Relaxed structures from a DFT study of an O vacancy near the interface of SiO2 on Si(001) (model 2)

They can include metastable forms and reference structures, such as a clean host or a free molecule. Learned potentials proposed many of the starting structures, and made any amorphous part.

A periodic cell (H6O83Si167, charge +1, net moment 1 μB), relaxed in r2SCAN:
256
Lattice="12.1738 0 0 0 12.1738 0 0.0833 -0.0539 29.9199" pbc="T T T"
H 12.093 8.175 0.056
Si 9.057 6.981 0.277
Si 7.021 10.761 0.554
Si 4.08 5.249 0.677
O 7.836 7.974 0.683
Si 0.924 0.406 0.819
Si 10.018 3.013 1.037
O 8.559 5.618 0.99
O 3.838 6.802 1.059
Si 11.162 7.763 1.121
O 2.035 11.421 1.144
H 3.478 1.23 1.173
Si 4.864 1.757 1.245
Si 12.166 4.084 1.188
Si 10.902 11.643 1.26
O 2.973 9.1 1.892
Si 7.297 8.866 1.968
Si 6.13 0.063 2.22
Si 8.719 4.58 2.244
Si 1.114 2.338 2.288
Si 4.721 3.766 2.38
Si 3.526 7.65 2.42
Si 9.901 1.163 2.455
Si 12.048 6.05 2.458
Si 10.989 9.664 2.482
Si 2.503 10.566 2.458
Si 6.727 4.263 3.545
Si 5.575 7.999 3.514
Si 7.922 0.664 3.632
Si 9.026 9.192 3.634
Si 4.344 11.493 3.621
Si 2.937 3.007 3.681
Si 1.786 6.667 3.705
Si 10.272 5.443 3.824
Si 0.632 10.227 3.838
Si 11.626 1.815 3.861
Si 6.127 6.124 4.899
Si 3.667 1.164 4.974
Si 7.302 2.472 4.997
Si 9.638 7.342 5.043
Si 4.932 9.712 5.023
Si 8.489 10.999 5.022
Si 2.386 4.836 5.057
Si 0.038 12.114 5.125
Si 10.97 3.648 5.164
Si 1.217 8.425 5.168
Si 4.29 5.474 6.309
Si 1.886 0.564 6.416
Si 5.48 1.823 6.351
Si 9.109 3.03 6.43
Si 7.857 6.698 6.405
Si 11.498 7.883 6.434
Si 3.099 9.087 6.405
Si 6.704 10.357 6.408
Si 10.332 11.54 6.407
Si 0.614 4.266 6.491
Si 6.095 0.008 7.74
Si 4.885 3.655 7.716
Si 3.683 7.265 7.746
Si 9.738 1.191 7.767
Si 1.251 2.397 7.774
Si 8.504 4.871 7.768
Si 12.144 6.087 7.819
Si 7.287 8.527 7.769
Si 10.939 9.726 7.782
Si 2.48 10.917 7.77
Si 7.921 0.578 9.115
Si 11.586 1.776 9.12
Si 3.072 3.034 9.114
Si 6.693 4.242 9.125
Si 1.838 6.71 9.12
Si 5.473 7.906 9.129
Si 9.116 9.113 9.131
Si 0.625 10.328 9.115
Si 4.293 11.565 9.118
Si 10.324 5.458 9.159
Si 3.676 1.201 10.486
Si 7.298 2.386 10.469
Si 10.953 3.597 10.467
Si 2.45 4.871 10.455
Si 6.11 6.09 10.477
Si 9.74 7.311 10.5
Si 1.234 8.53 10.506
Si 4.876 9.745 10.482
Si 8.532 10.94 10.493
Si 0.03 12.132 10.508
Si 9.129 2.958 11.817
Si 0.614 4.244 11.788
Si 4.283 5.476 11.814
Si 6.698 10.35 11.837
Si 1.872 0.568 11.869
Si 5.491 1.789 11.863
Si 7.923 6.714 11.856
Si 11.565 7.93 11.865
Si 3.056 9.179 11.862
Si 10.375 11.499 11.866
Si 1.276 2.444 13.14
Si 8.522 4.816 13.108
Si 12.144 6.055 13.141
Si 3.697 7.327 13.139
Si 9.738 1.134 13.206
Si 4.917 3.656 13.176
Si 7.357 8.582 13.216
Si 6.036 12.115 13.245
Si 10.993 9.722 13.321
Si 2.444 10.944 13.334
Si 11.633 1.792 14.449
Si 1.825 6.72 14.392
Si 3.106 3.043 14.514
Si 6.751 4.26 14.535
Si 10.298 5.412 14.485
Si 5.523 7.944 14.514
Si 7.882 0.498 14.558
Si 9.148 9.142 14.69
Si 4.27 11.51 14.741
Si 0.623 10.35 14.754
Si 2.582 4.979 15.734
Si 7.417 2.41 15.818
Si 11.024 3.588 15.796
Si 6.377 6.197 15.833
Si 9.423 7.104 15.878
Si 12.205 0.147 16.015
Si 3.687 1.29 15.978
Si 1.15 8.345 15.951
Si 4.852 9.576 16.092
Si 8.507 10.973 16.111
O 7.886 6.654 16.453
Si 0.654 4.496 16.991
Si 9.383 2.515 17.113
Si 4.257 6.063 17.089
Si 11.495 7.292 17.145
Si 10.141 0.218 17.195
Si 5.605 1.967 17.196
Si 3.18 8.259 17.259
Si 1.827 0.942 17.387
Si 6.74 10.017 17.488
O 12.149 5.866 17.623
O 5.384 3.322 18.109
O 6.027 0.876 18.319
H 2.196 11.981 18.269
Si 1.51 3.047 18.584
O 9.098 3.196 18.597
O 11.318 8.082 18.553
Si 4.342 4.372 18.722
O 2.872 8.621 18.84
Si 6.017 11.607 19.031
O 2.967 3.637 19.167
O 9.854 10.152 19.188
O 8.773 7.83 19.34
Si 7.264 8.481 19.256
O 6.113 7.28 19.37
Si 10.499 11.628 19.361
Si 10.183 8.622 19.542
O 4.529 11.357 19.643
O 0.481 3.03 19.84
O 12.067 11.626 19.832
Si 8.839 3.143 20.179
O 5.195 4.869 20.193
O 7.078 11.659 20.263
Si 2.767 8.378 20.427
H 7.067 9.22 20.523
O 9.675 0.113 20.596
O 7.867 1.939 20.634
O 7.934 4.449 20.625
Si 5.292 6.579 20.556
O 2.312 0.04 20.817
O 3.849 7.187 20.827
O 1.291 7.959 20.892
O 10.25 3.045 20.95
O 10.826 8.61 21.013
Si 3.628 11.262 20.982
Si 8.145 0.395 21.053
Si 11.835 2.8 21.209
O 3.196 9.717 21.199
Si 0.72 12.106 21.157
Si 6.552 4.612 21.414
O 0.07 1.312 21.696
Si 12.082 7.903 21.747
O 6.249 6.169 21.818
O 11.655 6.354 21.859
O 4.535 11.672 22.244
O 0.634 10.992 22.297
O 0.075 3.83 22.364
H 8.004 0.188 22.493
O 6.308 3.523 22.535
Si 11.972 5.278 23.011
O 0.065 8.644 23.183
Si 12.216 10.223 23.573
O 5.025 1.56 23.689
O 1.151 5.786 23.72
Si 4.618 0.001 23.776
O 10.715 10.784 23.802
Si 6.116 2.698 23.961
O 10.764 5.293 24.077
O 7.49 2.055 24.528
O 3.171 11.94 24.455
O 5.748 11.419 24.629
O 8.209 10.586 24.756
O 3.315 5.302 24.941
O 0.992 10.492 24.86
O 9.809 3.12 24.998
O 5.514 3.75 24.999
O 5.73 6.334 24.975
O 6.302 8.879 24.975
Si 9.713 11.072 25.041
Si 1.728 5.407 25.168
O 9.599 0.504 25.271
Si 8.839 1.921 25.449
Si 6.735 10.384 25.363
O 1.129 3.933 25.545
Si 10.341 4.583 25.483
Si 4.804 5.108 25.474
Si 2.408 10.972 25.502
Si 6.076 7.601 25.918
O 3.336 9.697 25.867
O 9.186 5.501 26.161
O 1.313 6.587 26.202
O 10.305 10.144 26.219
O 2.992 2.409 26.604
O 0.511 1.547 26.79
Si 1.459 2.888 26.758
O 7.389 7.295 26.805
O 4.832 7.858 26.917
O 2.166 11.72 26.908
O 8.496 2.136 27.016
O 6.685 10.551 26.989
O 4.743 5.106 27.085
H 3.704 2.647 27.21
Si 3.735 8.978 27.277
Si 8.274 6.064 27.365
O 12.021 8.489 27.479
Si 1.096 7.42 27.585
Si 11.13 9.861 27.57
Si 0.913 0.22 27.669
O 7.303 4.841 27.819
O 11.999 11.21 27.825
O 2.421 8.297 27.92
O 5.454 2.904 28.099
O 1.163 3.715 28.096
Si 5.768 4.501 28.169
O 5.468 0.281 28.272
O 4.434 10.021 28.309
Si 5.832 10.861 28.368
O 9.272 0.144 28.492
Si 8.786 1.688 28.537
O 9.163 6.619 28.595
O 0.912 6.279 28.733
O 10.009 9.781 28.761
Si 5.822 1.649 29.075
O 1.259 0.74 29.166
O 9.799 2.668 29.338
Si 1.298 4.78 29.284
O 7.413 1.749 29.383
O 5.454 5.135 29.608
Si 9.39 11.086 29.585
O 2.86 4.71 29.763

A periodic cell (H6O83Si167, charge +1, net moment 1 μB), relaxed in r2SCAN:
256
Lattice="12.1738 0 0 0 12.1738 0 0.0833 -0.0539 29.9199" pbc="T T T"
H 12.118 8.198 0.044
Si 9.027 6.896 0.1
Si 6.996 10.734 0.521
O 7.84 7.9 0.607
Si 4.098 5.254 0.659
Si 0.918 0.4 0.81
O 8.593 5.539 0.875
Si 11.127 7.731 1.028
H 3.538 1.228 1.106
Si 10.046 2.992 1.093
O 3.901 6.81 1.06
O 2.03 11.417 1.141
Si 4.927 1.756 1.194
Si 0.005 4.077 1.216
Si 10.885 11.634 1.24
Si 7.314 8.81 1.888
O 2.986 9.098 1.889
Si 6.14 0.041 2.202
Si 8.722 4.59 2.206
Si 1.128 2.323 2.292
Si 4.74 3.753 2.351
Si 12.037 6.066 2.431
Si 3.544 7.649 2.411
Si 10.97 9.628 2.425
Si 2.502 10.56 2.449
Si 9.912 1.133 2.485
Si 6.735 4.269 3.523
Si 5.596 7.992 3.505
Si 7.921 0.648 3.634
Si 9.016 9.169 3.6
Si 4.348 11.495 3.612
Si 2.96 2.997 3.664
Si 1.781 6.665 3.685
Si 10.264 5.457 3.801
Si 0.609 10.204 3.809
Si 11.643 1.803 3.87
Si 6.133 6.119 4.893
Si 3.68 1.16 4.973
Si 7.309 2.472 4.983
Si 2.395 4.83 5.035
Si 9.637 7.341 5.032
Si 4.943 9.708 5.008
Si 8.486 10.975 5.008
Si 10.972 3.654 5.145
Si 0.042 12.089 5.12
Si 1.222 8.419 5.152
Si 5.492 1.826 6.348
Si 4.29 5.475 6.303
Si 1.894 0.556 6.409
Si 9.114 3.03 6.419
Si 7.857 6.698 6.407
Si 11.496 7.881 6.429
Si 3.101 9.087 6.397
Si 6.706 10.355 6.41
Si 10.333 11.528 6.402
Si 0.619 4.267 6.475
Si 6.102 0.008 7.744
Si 4.891 3.656 7.714
Si 3.687 7.265 7.744
Si 9.745 1.188 7.758
Si 1.259 2.393 7.764
Si 8.514 4.869 7.763
Si 12.156 6.085 7.813
Si 7.286 8.524 7.773
Si 10.945 9.719 7.784
Si 2.488 10.911 7.773
Si 7.932 0.583 9.116
Si 11.595 1.777 9.115
Si 3.077 3.036 9.112
Si 6.696 4.249 9.126
Si 1.838 6.715 9.125
Si 5.466 7.916 9.139
Si 9.115 9.118 9.136
Si 0.631 10.331 9.12
Si 4.297 11.571 9.126
Si 10.327 5.461 9.156
Si 3.679 1.204 10.498
Si 7.305 2.392 10.469
Si 10.966 3.599 10.465
Si 2.459 4.871 10.456
Si 6.12 6.099 10.479
Si 9.748 7.313 10.5
Si 1.241 8.532 10.517
Si 4.881 9.753 10.503
Si 8.542 10.945 10.502
Si 0.037 12.133 10.515
Si 9.135 2.963 11.818
Si 0.619 4.253 11.795
Si 4.286 5.486 11.818
Si 1.874 0.571 11.885
Si 5.501 1.794 11.873
Si 7.924 6.734 11.863
Si 11.563 7.945 11.87
Si 3.053 9.192 11.885
Si 6.71 10.371 11.853
Si 10.385 11.507 11.881
Si 8.532 4.828 13.099
Si 12.155 6.073 13.143
Si 9.735 1.139 13.22
Si 1.268 2.446 13.153
Si 4.927 3.664 13.176
Si 3.719 7.334 13.153
Si 7.378 8.604 13.234
Si 11.006 9.729 13.341
Si 6.054 12.13 13.275
Si 2.45 10.953 13.37
Si 1.832 6.743 14.399
Si 11.616 1.806 14.473
Si 3.105 3.044 14.511
Si 6.761 4.274 14.533
Si 10.3 5.433 14.476
Si 5.541 7.967 14.526
Si 7.894 0.521 14.609
Si 9.162 9.18 14.721
Si 0.623 10.362 14.793
Si 4.296 11.506 14.771
Si 2.594 4.987 15.712
Si 11 3.614 15.803
Si 6.393 6.208 15.826
Si 7.428 2.453 15.852
Si 9.44 7.122 15.88
Si 3.696 1.293 15.975
Si 1.207 8.358 15.991
Si 12.167 0.163 16.051
Si 4.897 9.571 16.143
Si 8.511 10.995 16.183
O 7.907 6.656 16.44
Si 0.651 4.49 16.974
Si 4.276 6.027 17.06
Si 11.532 7.299 17.13
Si 5.602 1.99 17.213
Si 9.357 2.636 17.215
Si 10.111 0.307 17.281
Si 3.262 8.213 17.326
Si 1.827 0.93 17.366
O 12.163 5.864 17.607
Si 6.79 9.938 17.577
O 5.379 3.328 18.11
O 6.06 0.825 18.237
H 2.199 11.97 18.249
Si 1.525 3.02 18.547
O 11.404 8.119 18.514
O 9.097 3.41 18.663
Si 4.352 4.406 18.75
O 3.082 8.476 18.94
Si 6.037 11.596 19.032
O 2.96 3.623 19.059
O 9.93 10.178 19.154
O 8.924 7.841 19.44
Si 7.366 8.378 19.4
Si 10.483 11.675 19.439
Si 10.316 8.672 19.548
O 6.364 7.098 19.585
O 4.534 11.369 19.606
O 0.558 2.951 19.84
O 12.056 11.72 19.876
O 4.977 4.923 20.149
Si 8.923 3.194 20.271
O 7.048 11.697 20.295
O 7.893 1.975 20.511
Si 3.033 8.291 20.555
H 7.168 9.219 20.601
O 9.627 0.032 20.709
Si 5.496 6.334 20.747
O 2.337 -0.013 20.803
O 10.355 2.78 20.88
O 1.534 7.878 20.998
O 11.08 8.734 20.958
Si 3.68 11.258 20.973
Si 8.104 0.469 21.062
O 8.351 4.466 21.103
O 4.177 7.244 21.064
Si 11.924 2.735 21.215
O 3.32 9.715 21.242
Si 0.766 12.095 21.196
O 11.723 6.389 21.705
Si 0.082 7.912 21.716
O 0.226 1.313 21.81
O 6.433 5.966 22.037
O 4.576 11.741 22.217
O 12.22 3.86 22.314
O 0.639 10.954 22.304
H 7.904 0.372 22.51
Si 7.477 4.76 22.474
O 6.642 3.399 22.854
Si 11.846 5.311 22.892
O 0.124 8.607 23.192
Si 12.184 10.185 23.562
O 10.486 5.357 23.743
Si 4.563 0.012 23.764
O 4.908 1.582 23.757
O 0.896 5.829 23.788
O 10.66 10.708 23.764
Si 6.048 2.634 24.156
Si 9.106 4.784 24.34
O 3.096 11.89 24.383
O 9.374 3.178 24.567
O 5.669 11.416 24.641
O 8.154 10.591 24.757
O 3.103 5.234 24.936
O 6.207 8.882 24.943
O 0.896 10.506 24.887
O 7.209 1.837 24.978
O 5.503 6.349 24.964
Si 9.668 11.088 24.987
O 9.582 0.536 25.147
O 5.364 3.755 25.083
Si 1.523 5.418 25.196
Si 6.67 10.379 25.341
Si 8.778 1.926 25.401
Si 4.596 5.102 25.476
Si 2.329 10.991 25.479
O 0.846 3.999 25.634
O 8.899 5.484 25.815
Si 5.923 7.612 25.883
O 3.236 9.719 25.896
O 1.24 6.638 26.225
O 10.263 10.219 26.214
O 2.837 2.487 26.432
O 7.249 7.284 26.747
O 0.376 1.569 26.843
Si 1.312 2.915 26.75
O 4.732 7.896 26.933
O 2.106 11.799 26.861
O 8.896 2.275 26.976
O 6.629 10.514 26.976
H 3.546 2.551 27.081
O 4.556 5.147 27.097
Si 8.137 6.002 27.156
Si 3.642 9.014 27.303
O 11.941 8.497 27.492
O 7.166 4.785 27.637
Si 1.027 7.442 27.609
Si 11.077 9.885 27.555
Si 0.855 0.238 27.668
O 11.975 11.203 27.86
O 5.305 2.898 28.042
O 2.336 8.336 27.973
Si 5.644 4.493 28.086
O 1.176 3.678 28.154
O 5.473 0.285 28.251
O 4.366 10.059 28.323
Si 5.789 10.857 28.344
O 9.068 6.492 28.414
O 9.238 0.164 28.479
Si 8.878 1.746 28.486
O 0.86 6.271 28.741
O 9.95 9.793 28.744
Si 5.831 1.683 28.991
O 1.251 0.737 29.164
O 7.425 1.888 29.173
Si 1.282 4.786 29.299
O 9.865 2.634 29.408
O 5.444 5.111 29.56
Si 9.351 11.105 29.562
O 2.836 4.754 29.8

A periodic cell (H6O83Si167, charge +2), relaxed in HSE06:
256
Lattice="12.1738 0 0 0 12.1738 0 0.0833 -0.0539 29.9199" pbc="T T T"
H 12.098 8.146 0.067
Si 9.027 6.977 0.262
Si 7.038 10.737 0.625
Si 4.176 5.233 0.667
O 7.801 7.878 0.806
Si 0.943 0.398 0.906
O 8.662 5.526 0.869
Si 10.067 2.986 1.059
Si 0.057 4.035 1.139
O 3.953 6.784 1.06
Si 11.15 7.737 1.119
H 3.482 1.215 1.202
Si 4.873 1.729 1.249
O 2.059 11.406 1.156
Si 10.927 11.623 1.325
O 3.013 9.08 1.877
Si 7.309 8.846 2.046
Si 8.767 4.579 2.21
Si 6.141 0.055 2.253
Si 1.15 2.333 2.33
Si 4.763 3.743 2.375
Si 12.088 6.017 2.41
Si 3.576 7.635 2.408
Si 9.927 1.153 2.491
Si 11.011 9.628 2.506
Si 2.535 10.536 2.46
Si 6.77 4.266 3.524
Si 5.587 8.004 3.555
Si 4.358 11.48 3.638
Si 7.941 0.664 3.652
Si 2.981 3.006 3.692
Si 1.818 6.655 3.673
Si 9.054 9.187 3.668
Si 10.311 5.441 3.793
Si 0.663 10.207 3.84
Si 11.649 1.823 3.886
Si 6.159 6.114 4.898
Si 3.694 1.158 4.981
Si 7.33 2.484 4.996
Si 2.414 4.84 5.049
Si 9.678 7.329 5.04
Si 8.516 11.003 5.038
Si 4.951 9.714 5.051
Si 0.068 12.105 5.122
Si 10.987 3.661 5.166
Si 1.25 8.404 5.159
Si 5.508 1.827 6.347
Si 4.317 5.472 6.303
Si 1.909 0.563 6.415
Si 9.132 3.034 6.432
Si 7.892 6.688 6.398
Si 11.532 7.876 6.429
Si 3.117 9.081 6.411
Si 6.731 10.358 6.417
Si 10.364 11.541 6.409
Si 0.64 4.273 6.482
Si 6.121 0.014 7.737
Si 4.905 3.655 7.71
Si 3.711 7.261 7.742
Si 9.766 1.194 7.761
Si 1.272 2.4 7.763
Si 8.527 4.87 7.769
Si 12.172 6.087 7.817
Si 7.318 8.521 7.759
Si 10.969 9.722 7.773
Si 2.5 10.915 7.767
Si 7.948 0.582 9.105
Si 11.61 1.781 9.111
Si 3.091 3.037 9.103
Si 6.712 4.244 9.117
Si 1.864 6.712 9.114
Si 5.501 7.906 9.116
Si 9.143 9.112 9.119
Si 0.647 10.33 9.109
Si 4.315 11.569 9.105
Si 10.349 5.46 9.152
Si 2.473 4.873 10.444
Si 3.695 1.204 10.472
Si 7.32 2.389 10.455
Si 10.976 3.6 10.456
Si 6.132 6.093 10.465
Si 9.764 7.314 10.489
Si 1.257 8.532 10.496
Si 4.901 9.748 10.462
Si 8.556 10.942 10.477
Si 0.05 12.137 10.496
Si 5.511 1.793 11.844
Si 9.149 2.961 11.8
Si 0.636 4.251 11.771
Si 4.304 5.483 11.8
Si 7.944 6.719 11.84
Si 3.081 9.186 11.842
Si 6.72 10.355 11.814
Si 1.891 0.573 11.853
Si 11.585 7.936 11.851
Si 10.395 11.504 11.85
Si 1.295 2.451 13.12
Si 8.54 4.819 13.086
Si 12.163 6.059 13.123
Si 3.718 7.337 13.12
Si 9.754 1.139 13.187
Si 4.939 3.662 13.154
Si 7.376 8.589 13.192
Si 6.054 12.118 13.221
Si 11.012 9.729 13.303
Si 2.464 10.949 13.311
Si 11.649 1.802 14.423
Si 1.843 6.734 14.367
Si 7.896 0.504 14.533
Si 3.126 3.052 14.486
Si 6.771 4.265 14.511
Si 10.315 5.415 14.459
Si 5.544 7.954 14.491
Si 9.161 9.151 14.665
Si 0.644 10.357 14.729
Si 4.289 11.516 14.714
Si 2.606 4.993 15.698
Si 7.428 2.413 15.794
Si 11.037 3.594 15.773
Si 6.402 6.207 15.801
Si 9.438 7.111 15.842
Si 3.708 1.298 15.945
Si 1.161 8.352 15.929
Si 0.055 0.157 15.979
Si 4.868 9.587 16.064
Si 8.517 10.981 16.084
O 7.906 6.662 16.422
Si 0.671 4.516 16.944
Si 4.28 6.083 17.048
Si 10.162 0.224 17.146
Si 9.393 2.515 17.082
Si 11.502 7.298 17.117
Si 5.614 1.979 17.175
Si 3.196 8.269 17.221
Si 1.846 0.964 17.349
Si 6.741 10.05 17.473
O 12.161 5.873 17.584
O 5.386 3.342 18.073
O 6.022 0.902 18.317
H 2.212 12.026 18.26
Si 1.532 3.071 18.527
O 11.309 8.058 18.541
O 9.078 3.166 18.578
Si 4.351 4.394 18.684
O 2.889 8.624 18.809
Si 6.025 11.638 19.031
O 2.976 3.666 19.135
Si 7.262 8.516 19.241
O 9.891 10.162 19.156
O 6.114 7.311 19.346
O 8.767 7.865 19.348
Si 10.523 11.643 19.309
Si 10.189 8.633 19.519
O 4.557 11.406 19.695
O 0.492 3.048 19.781
O 12.085 11.647 19.804
Si 8.834 3.151 20.157
O 5.207 4.889 20.172
O 7.099 11.683 20.253
Si 2.786 8.391 20.39
O 9.696 0.138 20.538
Si 5.3 6.602 20.524
H 7.05 9.252 20.508
O 7.927 4.451 20.611
O 7.89 1.954 20.679
O 2.312 0.045 20.835
O 3.855 7.198 20.806
O 10.26 3.091 20.91
O 1.309 7.984 20.875
Si 8.181 0.401 21.035
O 10.836 8.628 20.995
Si 3.628 11.273 21.001
Si 11.841 2.817 21.131
Si 0.715 12.131 21.131
O 3.204 9.724 21.174
Si 6.543 4.639 21.387
O 0.073 1.347 21.652
Si 12.106 7.961 21.723
O 6.257 6.198 21.787
O 11.695 6.405 21.87
O 0.084 3.849 22.296
O 0.579 11.052 22.298
O 4.471 11.644 22.321
H 8.074 0.159 22.476
O 6.291 3.589 22.549
Si 11.948 5.27 22.945
O 0.092 8.687 23.169
Si 12.223 10.262 23.579
O 5.211 1.49 23.715
Si 4.682 -0.026 23.828
O 1.078 5.676 23.813
O 10.72 10.776 23.88
Si 6.095 2.793 23.977
O 10.705 5.241 24.002
O 7.538 2.396 24.625
O 3.251 12.071 24.606
O 5.767 11.31 24.654
O 1.049 10.545 24.828
O 8.219 10.451 24.837
O 5.194 3.752 24.901
O 5.206 6.367 24.914
O 6.283 8.769 24.963
Si 9.681 11.059 25.084
O 9.451 0.495 25.211
O 10.039 3.023 25.227
H 2.314 1.755 25.422
Si 10.527 4.525 25.42
Si 1.393 5.54 25.356
Si 6.727 10.258 25.404
Si 8.838 1.953 25.52
O 1.838 2.589 25.466
O 2.904 5.075 25.503
Si 4.53 5.05 25.572
Si 2.372 11.106 25.575
O 12.241 4.331 25.904
Si 5.949 7.475 25.852
O 3.269 9.874 26.097
O 1.043 6.841 26.186
O 10.329 10.247 26.314
O 9.618 5.378 26.422
O 7.357 6.906 26.45
Si 0.852 2.945 26.676
O 1.939 12.074 26.804
O 4.862 7.918 26.972
O 6.644 10.415 27.026
O 12.192 1.64 27.131
O 8.498 2.091 27.077
O 4.894 5.109 27.124
Si 8.349 5.96 27.324
Si 3.746 9.006 27.395
O 11.976 8.549 27.642
Si 1.038 7.495 27.689
Si 11.068 9.899 27.694
Si 0.738 0.305 27.814
O 7.442 4.712 27.811
O 1.468 3.729 27.914
O 2.426 8.27 27.975
O 11.996 11.187 28.009
O 5.556 2.846 28.079
Si 5.888 4.421 28.181
O 5.534 0.224 28.279
Si 5.871 10.806 28.437
O 9.008 6.767 28.549
O 4.45 9.992 28.465
O 9.291 0.127 28.563
Si 8.795 1.663 28.605
O 0.928 6.206 28.672
O 9.931 9.78 28.842
Si 5.847 1.604 29.083
Si 1.406 4.725 29.226
O 1.251 0.79 29.253
O 9.818 2.659 29.36
O 7.43 1.703 29.452
O 5.562 5.071 29.611
O 2.939 4.739 29.741
Si 9.371 11.097 29.69
